Relaxed structures from a DFT study of interstitial H at the coincidence interface of NiAl(110) with Ta-terminated WC-type TaN(0001)

They can include metastable forms and reference structures, such as a clean host or a free molecule. Learned potentials proposed many of the starting structures, and made any amorphous part.

A periodic cell (Al78HN60Ni78Ta80), relaxed in r2SCAN with the first 66 atoms held:
297
Lattice="-8.5906 8.0993 0 -5.7271 -12.149 0 -0.0582 0.4346 23.472" pbc="T T T"
Ni -6.718 -8.091 0.208
Ni -8.602 -3.862 0.227
Ni -9.191 -7.837 0.317
Ni -6.102 -4.305 0.259
Ni -3.56 -4.176 0.258
Ni -12.082 -3.805 0.308
Ni -11.728 -0.152 0.332
Ni -0.564 -0.095 0.284
Ni -8.913 0.208 0.302
Ni -9.167 4.173 0.252
Ni -5.968 4.305 0.345
Al -4.942 -9.923 0.364
Al -4.818 -6.424 0.356
Al -10.448 -5.653 0.384
Al -2.179 -2.166 0.442
Al -10.343 -2.115 0.378
Al -7.555 -1.764 0.414
Al -1.997 1.885 0.4
Al -10.459 2.085 0.374
Al -7.443 2.376 0.408
Al -7.668 6.096 0.378
Al -4.993 -2.033 0.492
Ni -3.462 -0.178 0.512
Ni -6.156 0.343 0.475
Al -4.598 2.141 0.517
Al -7.687 -6.005 0.758
N -4.347 -6.405 20.047
N -5.057 -9.253 20.054
N -7.192 -7.238 20.104
N -9.377 -5.212 20.108
N -6.496 -4.389 20.088
N -3.619 -3.574 20.053
N -11.529 -3.186 20.069
N -8.662 -2.391 20.101
N -5.774 -1.571 20.094
N -2.891 -0.736 20.09
N -10.801 -0.348 20.075
N -7.946 0.446 20.101
N -5.075 1.257 20.11
N -2.199 2.089 20.079
N -10.095 2.502 20.054
N -7.24 3.281 20.074
N -4.354 4.089 20.077
N -9.35 5.323 20.077
N -6.504 6.116 20.08
N -8.64 8.171 20.066
Ta -6.258 -10.439 21.516
Ta -8.389 -8.433 21.543
Ta -5.473 -7.631 21.539
Ta -10.57 -6.49 21.504
Ta -4.807 -4.744 21.475
Ta -12.706 -4.4 21.525
Ta -6.971 -2.798 21.55
Ta -4.045 -1.955 21.532
Ta -12.017 -1.556 21.528
Ta -1.183 -1.141 21.531
Ta -9.159 -0.771 21.541
Ta -11.3 1.288 21.519
Ta -8.502 2.066 21.524
Ta -5.632 2.887 21.543
Ta -10.563 4.123 21.522
Ta -7.689 4.861 21.549
Ta -7.681 -5.612 21.599
Ta -9.924 -3.611 21.555
Ta -6.274 0.002 21.598
Ta -3.388 0.92 21.597
Ni -3.38 -6.1 2.346
Ni -11.928 -1.969 2.342
Ni -6.303 -10.108 2.409
Al -4.817 -8.114 2.396
Ni -11.885 -5.937 2.376
Al -13.408 -3.987 2.357
Al -4.809 -4.047 2.414
Al -1.968 -4.037 2.374
Al -10.445 -3.919 2.401
Ni -8.964 -1.923 2.431
Al -1.957 -0.008 2.427
Al -10.434 0.057 2.373
Ni -9.017 2.126 2.374
Al -7.603 4.182 2.376
Ni -9.123 6.116 2.382
Al -7.699 -8.067 2.473
Ni -6.166 -6.068 2.537
Al -7.586 -3.963 2.469
Ni -3.459 -2.006 2.513
Ni -6.225 -1.928 2.544
Al -7.604 0.135 2.451
Al -4.806 0.073 2.518
Ni -6.15 2.146 2.49
Ni -3.338 2.056 2.524
Al -4.755 4.156 2.452
Ni -9.134 -5.985 2.578
Ni -3.364 -3.961 4.427
Ni -11.939 -3.949 4.379
Al -13.374 -1.955 4.392
Al -10.484 -1.951 4.412
Al -1.92 -1.968 4.45
Ni -0.493 0.049 4.412
Ni -11.908 0.055 4.388
Al -10.493 2.098 4.39
Ni -9.063 4.131 4.374
Ni -6.193 4.114 4.443
Al -7.628 6.151 4.402
Al -7.648 -10.061 4.484
Ni -9.102 -8.019 4.517
Ni -6.225 -8.03 4.46
Al -10.538 -5.987 4.518
Al -7.655 -6.009 4.519
Al -4.75 -6.022 4.462
Ni -9.062 -3.984 4.478
Ni -6.216 -4.013 4.494
Al -7.642 -1.956 4.523
Al -4.813 -1.956 4.541
Ni -9.049 0.08 4.458
Ni -6.223 0.087 4.54
Ni -3.365 0.052 4.51
Al -7.634 2.115 4.467
Al -4.779 2.096 4.53
Ni -6.198 -10.014 6.436
Al -4.748 -8.009 6.429
Ni -3.326 -5.958 6.423
Al -13.376 -3.961 6.401
Ni -11.93 -1.95 6.418
Al -10.502 0.079 6.437
Al -10.483 4.136 6.429
Al -7.605 4.114 6.436
Ni -9.036 6.148 6.444
Al -7.645 -8.006 6.512
Ni -11.962 -5.975 6.509
Ni -6.209 -6.004 6.507
Al -10.518 -3.983 6.472
Al -7.657 -3.975 6.542
Al -4.803 -3.955 6.473
Ni -9.098 -1.961 6.505
Ni -3.328 -1.951 6.507
Al -7.663 0.068 6.543
Al -1.907 0.084 6.457
Ni -9.075 2.109 6.458
Ni -3.34 2.113 6.517
Al -4.798 4.12 6.548
Ni -9.096 -6.004 6.571
Ni -6.24 -1.936 6.578
Al -4.774 0.073 6.559
Ni -6.212 2.067 6.555
Ni -12.029 -3.996 8.426
Ni -3.387 -3.932 8.41
Al -13.367 -1.92 8.437
Ni -11.907 0.064 8.438
Ni -0.48 0.132 8.401
Al -10.528 2.092 8.443
Ni -8.985 4.102 8.384
Al -7.6 -9.973 8.518
Ni -6.137 -7.949 8.475
Al -4.753 -5.949 8.46
Al -10.537 -2.01 8.504
Al -1.835 -1.907 8.484
Ni -9.164 0.031 8.531
Ni -3.243 0.11 8.532
Al -7.655 6.111 8.534
Ni -9.044 -7.995 8.577
Al -10.571 -6.054 8.569
Al -7.626 -5.94 8.578
Ni -9.138 -4.002 8.563
Ni -6.184 -3.912 8.574
Al -7.696 -1.96 8.589
Al -4.736 -1.886 8.557
Ni -6.226 0.065 8.613
Al -7.69 2.027 8.556
Al -4.722 2.083 8.583
Ni -6.247 4.032 8.588
Al -10.466 4.16 10.182
Al -13.574 -4 10.435
Ni -12.007 -2.184 10.441
Ni -6.131 -9.768 10.479
Al -4.589 -7.959 10.468
Ni -3.415 -5.814 10.457
Al -10.772 -4.187 10.496
Al -1.837 0.261 10.54
Al -7.458 -7.747 10.551
Ni -5.957 -5.838 10.576
Al -7.675 -4.029 10.578
Al -4.738 -3.626 10.559
Ni -6.379 -1.775 10.647
Al -10.589 -0.111 10.552
Al -4.639 -0.086 10.578
Al -7.818 0.202 10.588
Ni -6.018 1.885 10.62
Al -7.665 3.732 10.594
Al -4.746 4.115 10.581
Ni -9.195 -5.95 10.703
Ni -9.165 -2.106 10.665
Ni -2.894 -1.854 10.719
Ni -9.55 2.045 10.717
Ni -3.187 2.246 10.658
Ni -8.948 5.896 10.711
Ni -6.422 5.966 10.697
H -3.22 -5.203 12.063
Ta -6.29 -10.523 12.83
Ta -11.992 -1.513 12.827
Ta -10.503 4.136 12.838
Ta -8.5 -8.463 12.909
Ta -5.644 -7.648 12.893
Ta -10.557 -6.409 12.903
Ta -7.694 -5.67 12.883
Ta -4.904 -4.863 12.931
Ta -12.637 -4.392 12.883
Ta -9.777 -3.565 12.893
Ta -6.984 -2.777 12.907
Ta -4.192 -2.002 12.866
Ta -1.243 -1.175 12.886
Ta -9.117 -0.72 12.908
Ta -6.275 0.063 12.899
Ta -3.428 0.85 12.89
Ta -11.258 1.252 12.886
Ta -8.329 2.088 12.88
Ta -5.568 2.906 12.911
Ta -7.659 4.972 12.953
N -5.08 -9.272 14.321
N -3.651 -3.591 14.318
N -11.484 -3.165 14.332
N -2.934 -0.77 14.329
N -10.791 -0.341 14.338
N -2.223 2.066 14.337
N -10.054 2.48 14.321
N -9.358 5.327 14.339
N -8.64 8.149 14.332
N -7.244 -7.25 14.364
N -4.361 -6.442 14.352
N -9.35 -5.207 14.352
N -6.513 -4.414 14.357
N -8.641 -2.359 14.36
N -5.799 -1.568 14.358
N -7.916 0.465 14.368
N -5.069 1.271 14.358
N -7.206 3.313 14.38
N -4.366 4.118 14.377
N -6.48 6.145 14.371
Ta -11.989 -1.561 15.748
Ta -10.557 4.106 15.745
Ta -6.262 -10.478 15.75
Ta -8.415 -8.455 15.78
Ta -5.551 -7.648 15.764
Ta -10.554 -6.416 15.786
Ta -7.698 -5.616 15.782
Ta -4.831 -4.808 15.77
Ta -12.701 -4.387 15.763
Ta -9.838 -3.581 15.773
Ta -6.979 -2.78 15.784
Ta -4.116 -1.972 15.762
Ta -1.254 -1.157 15.762
Ta -9.122 -0.748 15.779
Ta -6.261 0.056 15.784
Ta -3.4 0.86 15.774
Ta -11.271 1.273 15.759
Ta -8.407 2.087 15.774
Ta -5.546 2.893 15.788
Ta -7.692 4.922 15.788
N -5.067 -9.26 17.198
N -7.218 -7.233 17.221
N -4.352 -6.427 17.2
N -9.359 -5.207 17.225
N -6.506 -4.402 17.221
N -3.632 -3.585 17.199
N -11.509 -3.18 17.207
N -8.647 -2.374 17.224
N -5.783 -1.565 17.223
N -2.919 -0.752 17.213
N -10.796 -0.348 17.206
N -7.93 0.458 17.224
N -5.066 1.265 17.229
N -2.205 2.076 17.213
N -10.081 2.49 17.199
N -7.216 3.293 17.225
N -4.354 4.1 17.226
N -9.367 5.323 17.207
N -6.499 6.135 17.218
N -8.646 8.158 17.201
Ta -6.259 -10.467 18.643
Ta -5.545 -7.631 18.648
Ta -4.83 -4.797 18.638
Ta -12.704 -4.398 18.648
Ta -11.989 -1.561 18.644
Ta -11.274 1.276 18.641
Ta -10.555 4.115 18.637
Ta -8.408 -8.449 18.664
Ta -10.557 -6.428 18.66
Ta -7.693 -5.614 18.683
Ta -9.843 -3.591 18.665
Ta -6.981 -2.778 18.669
Ta -4.109 -1.959 18.656
Ta -1.246 -1.15 18.652
Ta -9.127 -0.758 18.664
Ta -6.261 0.051 18.68
Ta -3.396 0.867 18.673
Ta -8.414 2.076 18.657
Ta -5.548 2.88 18.671
Ta -7.695 4.916 18.659

A periodic cell (Al78HN60Ni78Ta80), relaxed in r2SCAN with the first 66 atoms held:
297
Lattice="-8.5906 8.0993 0 -5.7271 -12.149 0 -0.0582 0.4346 23.472" pbc="T T T"
Ni -6.718 -8.091 0.208
Ni -8.602 -3.862 0.227
Ni -9.191 -7.837 0.317
Ni -6.102 -4.305 0.259
Ni -3.56 -4.176 0.258
Ni -12.082 -3.805 0.308
Ni -11.728 -0.152 0.332
Ni -0.564 -0.095 0.284
Ni -8.913 0.208 0.302
Ni -9.167 4.173 0.252
Ni -5.968 4.305 0.345
Al -4.942 -9.923 0.364
Al -4.818 -6.424 0.356
Al -10.448 -5.653 0.384
Al -2.179 -2.166 0.442
Al -10.343 -2.115 0.378
Al -7.555 -1.764 0.414
Al -1.997 1.885 0.4
Al -10.459 2.085 0.374
Al -7.443 2.376 0.408
Al -7.668 6.096 0.378
Al -4.993 -2.033 0.492
Ni -3.462 -0.178 0.512
Ni -6.156 0.343 0.475
Al -4.598 2.141 0.517
Al -7.687 -6.005 0.758
N -4.347 -6.405 20.047
N -5.057 -9.253 20.054
N -7.192 -7.238 20.104
N -9.377 -5.212 20.108
N -6.496 -4.389 20.088
N -3.619 -3.574 20.053
N -11.529 -3.186 20.069
N -8.662 -2.391 20.101
N -5.774 -1.571 20.094
N -2.891 -0.736 20.09
N -10.801 -0.348 20.075
N -7.946 0.446 20.101
N -5.075 1.257 20.11
N -2.199 2.089 20.079
N -10.095 2.502 20.054
N -7.24 3.281 20.074
N -4.354 4.089 20.077
N -9.35 5.323 20.077
N -6.504 6.116 20.08
N -8.64 8.171 20.066
Ta -6.258 -10.439 21.516
Ta -8.389 -8.433 21.543
Ta -5.473 -7.631 21.539
Ta -10.57 -6.49 21.504
Ta -4.807 -4.744 21.475
Ta -12.706 -4.4 21.525
Ta -6.971 -2.798 21.55
Ta -4.045 -1.955 21.532
Ta -12.017 -1.556 21.528
Ta -1.183 -1.141 21.531
Ta -9.159 -0.771 21.541
Ta -11.3 1.288 21.519
Ta -8.502 2.066 21.524
Ta -5.632 2.887 21.543
Ta -10.563 4.123 21.522
Ta -7.689 4.861 21.549
Ta -7.681 -5.612 21.599
Ta -9.924 -3.611 21.555
Ta -6.274 0.002 21.598
Ta -3.388 0.92 21.597
Ni -3.377 -6.1 2.349
Ni -11.926 -1.971 2.341
Ni -6.301 -10.109 2.406
Al -4.814 -8.115 2.395
Ni -11.883 -5.938 2.376
Al -13.405 -3.989 2.357
Al -4.807 -4.048 2.414
Al -1.966 -4.038 2.375
Al -10.442 -3.921 2.402
Ni -8.962 -1.925 2.431
Al -1.955 -0.009 2.427
Al -10.432 0.056 2.374
Ni -9.016 2.125 2.377
Al -7.603 4.182 2.377
Ni -9.122 6.115 2.381
Al -7.696 -8.068 2.472
Ni -6.163 -6.069 2.538
Al -7.584 -3.964 2.47
Ni -3.458 -2.007 2.512
Ni -6.224 -1.928 2.544
Al -7.603 0.134 2.452
Al -4.805 0.073 2.518
Ni -6.15 2.146 2.493
Ni -3.336 2.055 2.525
Al -4.754 4.155 2.454
Ni -9.13 -5.987 2.58
Ni -11.935 -3.952 4.381
Ni -3.362 -3.963 4.428
Al -13.371 -1.959 4.39
Al -10.48 -1.955 4.412
Al -1.917 -1.97 4.449
Ni -0.49 0.048 4.413
Ni -11.906 0.051 4.388
Al -10.493 2.096 4.396
Ni -9.062 4.129 4.376
Ni -6.192 4.11 4.447
Al -7.627 6.147 4.404
Al -7.643 -10.064 4.483
Ni -9.094 -8.021 4.516
Ni -6.219 -8.032 4.458
Al -10.533 -5.99 4.518
Al -7.646 -6.011 4.522
Al -4.746 -6.025 4.465
Ni -9.056 -3.988 4.48
Ni -6.211 -4.015 4.493
Al -7.638 -1.958 4.524
Al -4.812 -1.957 4.54
Ni -3.361 0.049 4.511
Ni -9.048 0.077 4.46
Ni -6.221 0.088 4.542
Al -7.635 2.112 4.472
Al -4.774 2.095 4.531
Ni -6.191 -10.02 6.434
Al -4.744 -8.014 6.429
Ni -3.328 -5.962 6.438
Al -13.372 -3.97 6.402
Ni -11.928 -1.958 6.413
Al -10.502 0.074 6.437
Al -10.478 4.131 6.431
Al -7.611 4.108 6.444
Ni -9.037 6.142 6.448
Al -7.635 -8.009 6.511
Ni -11.958 -5.984 6.506
Ni -6.194 -6.006 6.52
Al -10.514 -3.989 6.473
Al -7.647 -3.976 6.545
Al -4.803 -3.957 6.471
Ni -9.092 -1.965 6.506
Ni -3.326 -1.952 6.502
Al -7.66 0.065 6.544
Al -1.902 0.081 6.457
Ni -9.08 2.102 6.469
Ni -3.33 2.109 6.518
Al -4.786 4.118 6.54
Ni -9.083 -6.005 6.57
Ni -6.233 -1.935 6.581
Al -4.769 0.073 6.561
Ni -6.207 2.065 6.554
Ni -12.026 -4.005 8.428
Ni -3.384 -3.929 8.388
Al -13.364 -1.928 8.436
Ni -11.906 0.049 8.435
Ni -0.475 0.116 8.403
Ni -8.994 4.086 8.414
Al -7.587 -9.975 8.519
Ni -6.127 -7.952 8.474
Al -4.734 -5.949 8.497
Al -10.533 -2.017 8.501
Al -1.837 -1.914 8.485
Ni -9.166 0.027 8.528
Ni -3.235 0.112 8.534
Al -10.542 2.085 8.468
Al -7.65 6.101 8.528
Ni -9.032 -7.996 8.574
Al -10.562 -6.055 8.566
Al -7.614 -5.939 8.58
Ni -9.13 -4.004 8.562
Ni -6.166 -3.913 8.584
Al -7.688 -1.962 8.59
Al -4.728 -1.882 8.561
Ni -6.224 0.067 8.617
Al -7.689 2.021 8.552
Al -4.713 2.081 8.583
Ni -6.222 4.031 8.558
Al -10.509 4.155 10.194
Al -13.566 -3.999 10.435
Ni -11.999 -2.184 10.44
Ni -6.113 -9.758 10.489
Al -4.579 -7.941 10.465
Al -10.759 -4.185 10.493
Al -1.825 0.275 10.541
Al -7.597 3.765 10.539
Al -7.448 -7.747 10.55
Ni -5.963 -5.817 10.597
Ni -3.439 -5.765 10.607
Al -7.672 -4.024 10.578
Al -4.703 -3.618 10.572
Ni -6.366 -1.778 10.649
Al -10.586 -0.122 10.55
Al -4.636 -0.078 10.579
Al -7.82 0.199 10.587
Ni -6.022 1.887 10.621
Al -4.733 4.12 10.577
Ni -9.181 -5.951 10.701
Ni -9.157 -2.108 10.663
Ni -2.892 -1.821 10.714
Ni -9.57 2.035 10.716
Ni -3.18 2.25 10.657
Ni -8.961 5.898 10.689
Ni -6.421 5.983 10.693
H -8.857 3.729 12.226
Ta -6.288 -10.524 12.833
Ta -2.039 -3.978 12.844
Ta -11.994 -1.506 12.825
Ta -8.497 -8.461 12.908
Ta -5.637 -7.647 12.89
Ta -10.553 -6.405 12.899
Ta -7.687 -5.67 12.883
Ta -4.867 -4.874 12.922
Ta -12.635 -4.388 12.883
Ta -9.775 -3.564 12.893
Ta -6.982 -2.779 12.906
Ta -4.201 -1.99 12.872
Ta -1.247 -1.181 12.882
Ta -9.12 -0.725 12.909
Ta -6.271 0.058 12.899
Ta -3.422 0.854 12.888
Ta -11.257 1.282 12.871
Ta -8.317 2.045 12.886
Ta -5.564 2.909 12.909
Ta -7.649 4.993 12.955
N -5.08 -9.272 14.322
N -4.361 -6.442 14.348
N -3.66 -3.592 14.321
N -11.485 -3.164 14.332
N -2.936 -0.768 14.329
N -10.794 -0.342 14.338
N -2.222 2.068 14.338
N -10.067 2.479 14.321
N -9.366 5.332 14.344
N -8.643 8.148 14.329
N -7.241 -7.249 14.363
N -9.348 -5.206 14.351
N -6.511 -4.413 14.357
N -8.641 -2.36 14.362
N -5.802 -1.568 14.365
N -7.917 0.465 14.367
N -5.069 1.272 14.355
N -7.21 3.314 14.375
N -4.365 4.119 14.374
N -6.48 6.146 14.366
Ta -11.99 -1.561 15.748
Ta -10.56 4.107 15.746
Ta -6.263 -10.477 15.751
Ta -8.415 -8.454 15.78
Ta -5.551 -7.648 15.763
Ta -10.554 -6.416 15.784
Ta -7.698 -5.615 15.781
Ta -4.835 -4.809 15.769
Ta -12.702 -4.387 15.762
Ta -9.839 -3.581 15.773
Ta -6.98 -2.78 15.784
Ta -4.119 -1.969 15.766
Ta -1.256 -1.157 15.761
Ta -9.125 -0.749 15.779
Ta -6.261 0.058 15.785
Ta -3.401 0.862 15.774
Ta -11.274 1.272 15.757
Ta -8.411 2.087 15.774
Ta -5.547 2.893 15.786
Ta -7.695 4.923 15.787
N -5.068 -9.26 17.198
N -7.219 -7.234 17.221
N -4.354 -6.427 17.201
N -9.36 -5.207 17.224
N -6.507 -4.402 17.221
N -3.634 -3.584 17.2
N -11.51 -3.18 17.206
N -8.649 -2.373 17.224
N -5.784 -1.564 17.223
N -2.921 -0.751 17.213
N -10.797 -0.349 17.206
N -7.931 0.459 17.223
N -5.067 1.267 17.228
N -2.205 2.077 17.213
N -10.081 2.49 17.198
N -7.218 3.293 17.222
N -4.355 4.1 17.224
N -9.367 5.322 17.205
N -6.5 6.135 17.217
N -8.646 8.158 17.201
Ta -6.26 -10.467 18.643
Ta -5.545 -7.632 18.648
Ta -4.83 -4.797 18.638
Ta -12.705 -4.398 18.648
Ta -11.989 -1.561 18.644
Ta -11.274 1.276 18.641
Ta -10.556 4.115 18.638
Ta -8.409 -8.448 18.664
Ta -10.557 -6.428 18.659
Ta -7.694 -5.614 18.683
Ta -9.843 -3.592 18.665
Ta -6.982 -2.778 18.67
Ta -4.11 -1.958 18.657
Ta -1.247 -1.15 18.653
Ta -9.128 -0.758 18.664
Ta -6.261 0.051 18.68
Ta -3.397 0.868 18.674
Ta -8.414 2.076 18.656
Ta -5.549 2.88 18.67
Ta -7.696 4.916 18.658

A periodic cell (Al78HN60Ni78Ta80), relaxed in r2SCAN with the first 66 atoms held:
297
Lattice="-8.5906 8.0993 0 -5.7271 -12.149 0 -0.0582 0.4346 23.472" pbc="T T T"
Ni -6.718 -8.091 0.208
Ni -8.602 -3.862 0.227
Ni -9.191 -7.837 0.317
Ni -6.102 -4.305 0.259
Ni -3.56 -4.176 0.258
Ni -12.082 -3.805 0.308
Ni -11.728 -0.152 0.332
Ni -0.564 -0.095 0.284
Ni -8.913 0.208 0.302
Ni -9.167 4.173 0.252
Ni -5.968 4.305 0.345
Al -4.942 -9.923 0.364
Al -4.818 -6.424 0.356
Al -10.448 -5.653 0.384
Al -2.179 -2.166 0.442
Al -10.343 -2.115 0.378
Al -7.555 -1.764 0.414
Al -1.997 1.885 0.4
Al -10.459 2.085 0.374
Al -7.443 2.376 0.408
Al -7.668 6.096 0.378
Al -4.993 -2.033 0.492
Ni -3.462 -0.178 0.512
Ni -6.156 0.343 0.475
Al -4.598 2.141 0.517
Al -7.687 -6.005 0.758
N -4.347 -6.405 20.047
N -5.057 -9.253 20.054
N -7.192 -7.238 20.104
N -9.377 -5.212 20.108
N -6.496 -4.389 20.088
N -3.619 -3.574 20.053
N -11.529 -3.186 20.069
N -8.662 -2.391 20.101
N -5.774 -1.571 20.094
N -2.891 -0.736 20.09
N -10.801 -0.348 20.075
N -7.946 0.446 20.101
N -5.075 1.257 20.11
N -2.199 2.089 20.079
N -10.095 2.502 20.054
N -7.24 3.281 20.074
N -4.354 4.089 20.077
N -9.35 5.323 20.077
N -6.504 6.116 20.08
N -8.64 8.171 20.066
Ta -6.258 -10.439 21.516
Ta -8.389 -8.433 21.543
Ta -5.473 -7.631 21.539
Ta -10.57 -6.49 21.504
Ta -4.807 -4.744 21.475
Ta -12.706 -4.4 21.525
Ta -6.971 -2.798 21.55
Ta -4.045 -1.955 21.532
Ta -12.017 -1.556 21.528
Ta -1.183 -1.141 21.531
Ta -9.159 -0.771 21.541
Ta -11.3 1.288 21.519
Ta -8.502 2.066 21.524
Ta -5.632 2.887 21.543
Ta -10.563 4.123 21.522
Ta -7.689 4.861 21.549
Ta -7.681 -5.612 21.599
Ta -9.924 -3.611 21.555
Ta -6.274 0.002 21.598
Ta -3.388 0.92 21.597
Ni -3.378 -6.103 2.345
Ni -11.927 -1.972 2.341
Ni -6.303 -10.112 2.409
Al -4.816 -8.117 2.394
Ni -11.885 -5.94 2.375
Al -4.809 -4.053 2.412
Al -13.408 -3.99 2.357
Al -1.966 -4.041 2.372
Al -10.445 -3.923 2.401
Ni -8.963 -1.929 2.43
Al -1.957 -0.011 2.429
Al -10.432 0.053 2.371
Ni -9.014 2.122 2.373
Al -7.603 4.18 2.375
Ni -9.123 6.113 2.381
Al -7.701 -8.072 2.472
Ni -6.166 -6.074 2.536
Al -7.588 -3.969 2.47
Ni -3.46 -2.011 2.511
Ni -6.226 -1.935 2.543
Al -7.603 0.13 2.45
Al -4.807 0.068 2.519
Ni -6.151 2.142 2.491
Ni -3.34 2.05 2.527
Al -4.757 4.151 2.454
Ni -9.135 -5.991 2.578
Ni -11.939 -3.956 4.38
Ni -3.362 -3.971 4.421
Al -13.374 -1.963 4.391
Al -10.481 -1.962 4.411
Al -1.92 -1.974 4.447
Ni -11.904 0.044 4.384
Ni -0.491 0.042 4.415
Al -10.49 2.089 4.388
Ni -9.062 4.124 4.371
Ni -6.199 4.104 4.447
Al -7.63 6.143 4.402
Al -7.648 -10.07 4.486
Ni -9.103 -8.028 4.517
Ni -6.223 -8.038 4.456
Al -10.542 -5.998 4.516
Al -7.654 -6.02 4.518
Al -4.746 -6.032 4.459
Ni -9.063 -3.996 4.479
Ni -6.215 -4.024 4.49
Al -7.642 -1.968 4.524
Al -4.815 -1.965 4.538
Ni -3.367 0.042 4.514
Ni -9.048 0.068 4.456
Ni -6.226 0.078 4.541
Al -7.638 2.105 4.469
Al -4.781 2.087 4.532
Ni -6.191 -10.028 6.438
Al -4.741 -8.025 6.423
Ni -3.317 -5.972 6.421
Al -13.373 -3.977 6.405
Ni -11.925 -1.97 6.413
Al -10.499 0.062 6.433
Al -10.481 4.125 6.419
Al -7.616 4.1 6.444
Ni -9.04 6.138 6.443
Al -7.639 -8.021 6.509
Ni -11.967 -5.994 6.508
Ni -6.199 -6.019 6.503
Al -10.52 -4.002 6.472
Al -7.656 -3.992 6.542
Al -4.804 -3.968 6.463
Ni -9.097 -1.981 6.505
Ni -3.331 -1.958 6.5
Al -7.666 0.052 6.543
Al -1.907 0.076 6.458
Ni -9.082 2.093 6.464
Ni -3.342 2.103 6.522
Al -4.808 4.104 6.544
Ni -9.101 -6.024 6.562
Ni -6.239 -1.952 6.58
Al -4.778 0.062 6.562
Ni -6.221 2.053 6.554
Ni -12.022 -4.026 8.436
Ni -3.379 -3.933 8.378
Al -13.351 -1.946 8.439
Ni -11.895 0.038 8.429
Ni -0.478 0.11 8.404
Ni -9.015 4.081 8.394
Al -7.594 -9.988 8.513
Ni -6.114 -7.966 8.469
Al -4.714 -5.966 8.454
Al -10.535 -2.034 8.507
Al -1.841 -1.922 8.482
Ni -9.168 0.013 8.531
Ni -3.241 0.1 8.534
Al -10.539 2.072 8.468
Al -7.663 6.087 8.532
Ni -9.061 -8.022 8.556
Al -10.573 -6.078 8.568
Al -7.633 -5.964 8.552
Ni -9.146 -4.024 8.561
Ni -6.169 -3.934 8.568
Al -7.695 -1.979 8.59
Al -4.736 -1.893 8.56
Ni -6.239 0.054 8.615
Al -7.7 2.014 8.552
Al -4.732 2.066 8.581
Ni -6.261 4.013 8.597
Al -10.519 4.132 10.192
Ni -6.004 -5.872 10.448
Al -13.575 -4.035 10.436
Ni -6.11 -9.803 10.467
Al -4.577 -7.987 10.455
Al -7.471 -7.822 10.508
Al -10.758 -4.246 10.51
Ni -11.985 -2.233 10.464
Al -1.838 0.259 10.542
Ni -3.467 -5.781 10.602
Al -7.679 -4.023 10.566
Al -4.725 -3.635 10.562
Ni -6.37 -1.782 10.646
Al -10.588 -0.137 10.553
Al -4.645 -0.081 10.578
Al -7.825 0.2 10.589
Ni -6.029 1.888 10.619
Ni -3.204 2.231 10.649
Al -7.7 3.717 10.594
Al -4.751 4.116 10.578
Ni -9.119 -5.989 10.689
Ni -9.165 -2.119 10.669
Ni -2.909 -1.841 10.702
Ni -8.983 5.87 10.696
Ni -6.458 5.944 10.701
Ni -9.599 2.03 10.753
H -6.055 -6.012 12.085
Ta -6.288 -10.528 12.829
Ta -11.994 -1.503 12.829
Ta -10.552 4.11 12.823
Ta -8.504 -8.457 12.903
Ta -5.614 -7.674 12.906
Ta -10.564 -6.406 12.896
Ta -7.729 -5.649 12.906
Ta -4.814 -4.831 12.943
Ta -12.638 -4.389 12.884
Ta -9.78 -3.555 12.895
Ta -6.981 -2.774 12.905
Ta -4.19 -1.991 12.868
Ta -1.246 -1.183 12.881
Ta -9.116 -0.716 12.909
Ta -6.279 0.064 12.9
Ta -3.427 0.856 12.89
Ta -11.256 1.285 12.875
Ta -8.33 2.087 12.885
Ta -5.57 2.909 12.908
Ta -7.671 4.971 12.949
N -5.082 -9.269 14.323
N -3.65 -3.59 14.324
N -11.484 -3.161 14.331
N -2.936 -0.768 14.329
N -10.79 -0.339 14.342
N -2.224 2.07 14.334
N -10.057 2.481 14.318
N -9.36 5.329 14.34
N -8.642 8.15 14.33
N -7.242 -7.248 14.366
N -4.351 -6.441 14.358
N -9.349 -5.204 14.351
N -6.507 -4.406 14.36
N -8.641 -2.356 14.361
N -5.799 -1.566 14.36
N -7.916 0.466 14.372
N -5.071 1.273 14.357
N -7.209 3.314 14.38
N -4.367 4.122 14.373
N -6.482 6.145 14.367
Ta -6.264 -10.477 15.75
Ta -11.988 -1.559 15.75
Ta -10.555 4.107 15.743
Ta -8.415 -8.453 15.778
Ta -5.55 -7.645 15.768
Ta -10.555 -6.415 15.784
Ta -7.695 -5.613 15.786
Ta -4.831 -4.807 15.775
Ta -12.701 -4.386 15.762
Ta -9.838 -3.578 15.774
Ta -6.978 -2.777 15.784
Ta -4.116 -1.969 15.765
Ta -1.254 -1.156 15.761
Ta -9.123 -0.746 15.78
Ta -6.261 0.059 15.785
Ta -3.401 0.862 15.773
Ta -11.27 1.273 15.759
Ta -8.407 2.088 15.775
Ta -5.547 2.895 15.787
Ta -7.693 4.924 15.786
N -5.068 -9.259 17.199
N -7.218 -7.232 17.222
N -4.353 -6.426 17.203
N -9.359 -5.206 17.226
N -6.506 -4.401 17.222
N -3.632 -3.583 17.201
N -11.509 -3.179 17.207
N -8.647 -2.373 17.224
N -5.782 -1.563 17.223
N -2.92 -0.751 17.213
N -10.796 -0.348 17.207
N -7.929 0.46 17.225
N -5.066 1.267 17.229
N -2.205 2.078 17.212
N -10.08 2.491 17.2
N -7.216 3.294 17.224
N -4.354 4.101 17.224
N -9.367 5.324 17.206
N -6.499 6.136 17.217
N -8.646 8.159 17.2
Ta -6.26 -10.467 18.643
Ta -5.545 -7.631 18.649
Ta -4.829 -4.796 18.639
Ta -12.704 -4.398 18.648
Ta -11.989 -1.56 18.644
Ta -11.274 1.277 18.642
Ta -10.555 4.115 18.637
Ta -8.408 -8.448 18.664
Ta -10.557 -6.427 18.66
Ta -7.694 -5.613 18.684
Ta -9.843 -3.591 18.666
Ta -6.981 -2.778 18.67
Ta -4.109 -1.958 18.657
Ta -1.246 -1.15 18.652
Ta -9.127 -0.758 18.664
Ta -6.261 0.052 18.68
Ta -3.396 0.868 18.673
Ta -8.413 2.077 18.657
Ta -5.548 2.88 18.67
Ta -7.695 4.916 18.659
